Relaxed crystal structures

Cr2S3 (R-3), relaxed in PBE:
{"group": "R-3", "cell": {"a": 5.918, "c": 16.66}, "sites": [["Cr", "3a", 0, 0, 0], ["Cr", "3b", 0, 0, 0.5], ["Cr", "6c", 0, 0, 0.3287], ["S", "18f", 0.3368, -0.0065, 0.2525]]}

Cr2S3 (Fddd), relaxed in PBE:
{"group": "Fddd", "origin": 2, "cell": {"a": 7.108, "b": 9.653, "c": 20.443}, "sites": [["Cr", "16g", 0.125, 0.125, 0.0378], ["Cr", "16g", 0.125, 0.125, 0.8752], ["S", "16e", 0.9041, 0.125, 0.125], ["S", "32h", 0.6176, 0.3777, 0.0459]]}

Cr2S3 (Pbcn), relaxed in PBE:
{"group": "Pbcn", "cell": {"a": 8.709, "b": 6.08, "c": 6.251}, "sites": [["Cr", "8d", 0.1041, 0.2519, 0.0382], ["S", "8d", 0.1535, 0.3902, 0.3989], ["S", "4c", 0, 0.9502, 0.25]]}

CrPS (P213), relaxed in PBE:
{"group": "P2_13", "cell": {"a": 5.8}, "sites": [["Cr", "4a", 0.001, 0.001, 0.001], ["S", "4a", 0.3927, 0.3927, 0.3927], ["P", "4a", 0.609, 0.609, 0.609]]}

CrAsS (Pmn21), relaxed in PBE:
{"group": "Pmn2_1", "cell": {"a": 3.564, "b": 4.965, "c": 5.969}, "sites": [["Cr", "2a", 0, 0.7707, 0], ["S", "2a", 0, 0.9282, 0.3798], ["As", "2a", 0, 0.5546, 0.6219]]}

Cr3RhS6 (P-1), relaxed in PBE:
{"group": "P-1", "cell": {"a": 8.651, "b": 6.066, "c": 6.161, "alpha": 89.92, "beta": 90.33, "gamma": 90.36}, "sites": [["Rh", "2i", 0.1017, 0.2513, 0.0424], ["Cr", "2i", 0.3998, 0.2462, 0.5524], ["Cr", "2i", 0.8957, 0.2543, 0.4618], ["Cr", "2i", 0.5985, 0.2465, 0.954], ["S", "2i", 0.1565, 0.388, 0.4051], ["S", "2i", 0.3417, 0.1088, 0.9092], ["S", "2i", 0.8456, 0.391, 0.1021], ["S", "2i", 0.6561, 0.1078, 0.5976], ["S", "2i", -0.0008, 0.9502, 0.2489], ["S", "2i", 0.5016, 0.5569, 0.7493]]}

CrSBr (P42/mmc), relaxed in PBE:
{"group": "P4_2/mmc", "cell": {"a": 7.418, "c": 4.795}, "sites": [["Cr", "4j", 0.2483, 0, 0], ["S", "4l", 0.2084, 0, 0.5], ["Br", "4k", 0.2302, 0.5, 0.5]]}

CrSI (P42/mmc), relaxed in PBE:
{"group": "P4_2/mmc", "cell": {"a": 7.875, "c": 4.793}, "sites": [["Cr", "4j", 0.2348, 0, 0], ["S", "4l", 0.1977, 0, 0.5], ["I", "4k", 0.2278, 0.5, 0.5]]}

CuCr2S3Cl (R-3m), relaxed in PBE:
{"group": "R-3m", "cell": {"a": 7.056, "c": 17.49}, "sites": [["Cu", "6c", 0, 0, 0.0934], ["Cr", "3b", 0, 0, 0.5], ["Cr", "9e", 0.5, 0, 0], ["S", "18h", 0.1806, 0.8194, 0.0791], ["Cl", "6c", 0, 0, 0.2565]]}

AgCr2S3Cl (R-3m), relaxed in PBE:
{"group": "R-3m", "cell": {"a": 7.35, "c": 17.587}, "sites": [["Ag", "6c", 0, 0, 0.0945], ["Cr", "3b", 0, 0, 0.5], ["Cr", "9e", 0.5, 0, 0], ["S", "18h", 0.1896, 0.8104, 0.0772], ["Cl", "6c", 0, 0, 0.2594]]}
